Relaxed surfaces of PdSbS (P213)

Miller indices refer to the conventional cell with roughly a = 6.2 Å. A slab's termination, or an adsorbate's site, needn't be the most stable one. Unless it was free, the lattice is the bulk crystal's, which may come from another functional.

A (110) slab with O added as an adsorbate (1 O, 8 Pd, 8 S and 8 Sb atoms), relaxed in RPBE with the first 13 atoms held:
25
Lattice="6.3329 0 0 0 8.9561 0 0 0 22.9866" pbc="T T F"
S 2.255 8.837 5.891
S 3.891 3.538 6.942
Sb 2.333 5.481 6.938
Pd 0.129 8.814 7.025
Pd 6.21 4.405 7.065
Sb 3.853 8.897 7.717
Sb 0.87 2.173 8.003
Pd 3.311 2.254 9.08
Sb 5.597 5.732 9.215
Pd 3.079 6.725 9.236
S 0.771 7.729 9.173
S 5.698 2.189 10.057
S 2.531 4.528 10.429
Sb 2.427 0.995 11.266
Pd 6.318 8.912 11.286
Pd 0.077 4.389 11.362
S 3.973 7.993 11.362
Sb 3.958 4.492 12.519
Sb 0.741 6.652 12.707
Pd 2.838 2.293 13.527
S 0.732 3.279 13.474
Pd 3.335 6.824 13.464
Sb 6.223 0.846 13.874
O 4.352 1.189 14.226
S 5.487 6.797 14.556

A (110) slab with O added as an adsorbate (1 O, 8 Pd, 8 S and 8 Sb atoms), relaxed in RPBE with the first 13 atoms held:
25
Lattice="6.3329 0 0 0 8.9561 0 0 0 22.9866" pbc="T T F"
S 2.255 8.837 5.891
S 3.891 3.538 6.942
Sb 2.333 5.481 6.938
Pd 0.129 8.814 7.025
Pd 6.21 4.405 7.065
Sb 3.853 8.897 7.717
Sb 0.87 2.173 8.003
Pd 3.311 2.254 9.08
Sb 5.597 5.732 9.215
Pd 3.079 6.725 9.236
S 0.771 7.729 9.173
S 5.698 2.189 10.057
S 2.531 4.528 10.429
Pd 6.309 8.911 11.215
Sb 2.427 1.042 11.258
S 3.914 7.991 11.259
Pd 0.09 4.451 11.469
Sb 3.957 4.612 12.516
Sb 0.773 6.775 12.686
Sb 5.492 1.338 13.334
Pd 3.354 7.014 13.437
Pd 3.041 2.324 13.492
S 0.776 3.139 13.781
S 5.444 7.291 14.656
O 5.725 8.891 14.935

A (110) slab (8 Pd, 8 S and 8 Sb atoms), relaxed in RPBE with the first 13 atoms held:
24
Lattice="6.3329 0 0 0 8.9561 0 0 0 22.9866" pbc="T T F"
S 2.255 8.837 5.891
S 3.891 3.538 6.942
Sb 2.333 5.481 6.938
Pd 0.129 8.814 7.025
Pd 6.21 4.405 7.065
Sb 3.853 8.897 7.717
Sb 0.87 2.173 8.003
Pd 3.311 2.254 9.08
Sb 5.597 5.732 9.215
Pd 3.079 6.725 9.236
S 0.771 7.729 9.173
S 5.698 2.189 10.057
S 2.531 4.528 10.429
Pd 6.247 8.951 11.247
Sb 2.431 0.983 11.274
S 3.94 7.938 11.312
Pd 0.149 4.463 11.411
Sb 4.042 4.544 12.488
Sb 0.694 6.781 12.768
Pd 3.048 2.313 13.423
Sb 5.506 1.24 13.544
Pd 3.3 6.86 13.467
S 0.732 3.182 13.55
S 5.43 6.868 14.598

A (110) slab with CO added as an adsorbate (1 C, 1 O, 8 Pd, 8 S and 8 Sb atoms), relaxed in RPBE with the first 13 atoms held:
26
Lattice="6.3329 0 0 0 8.9561 0 0 0 22.9866" pbc="T T F"
S 2.255 8.837 5.891
S 3.891 3.538 6.942
Sb 2.333 5.481 6.938
Pd 0.129 8.814 7.025
Pd 6.21 4.405 7.065
Sb 3.853 8.897 7.717
Sb 0.87 2.173 8.003
Pd 3.311 2.254 9.08
Sb 5.597 5.732 9.215
Pd 3.079 6.725 9.236
S 0.771 7.729 9.173
S 5.698 2.189 10.057
S 2.531 4.528 10.429
Pd 6.266 0.023 11.25
Sb 2.451 0.996 11.278
Pd 0.161 4.472 11.406
S 3.933 7.936 11.354
Sb 4.055 4.632 12.476
Sb 0.706 6.801 12.725
Pd 3.088 2.384 13.397
Sb 5.522 1.316 13.52
S 0.779 3.22 13.554
Pd 3.249 6.97 13.69
S 5.531 6.788 14.61
C 2.575 7.618 15.398
O 2.31 7.878 16.488
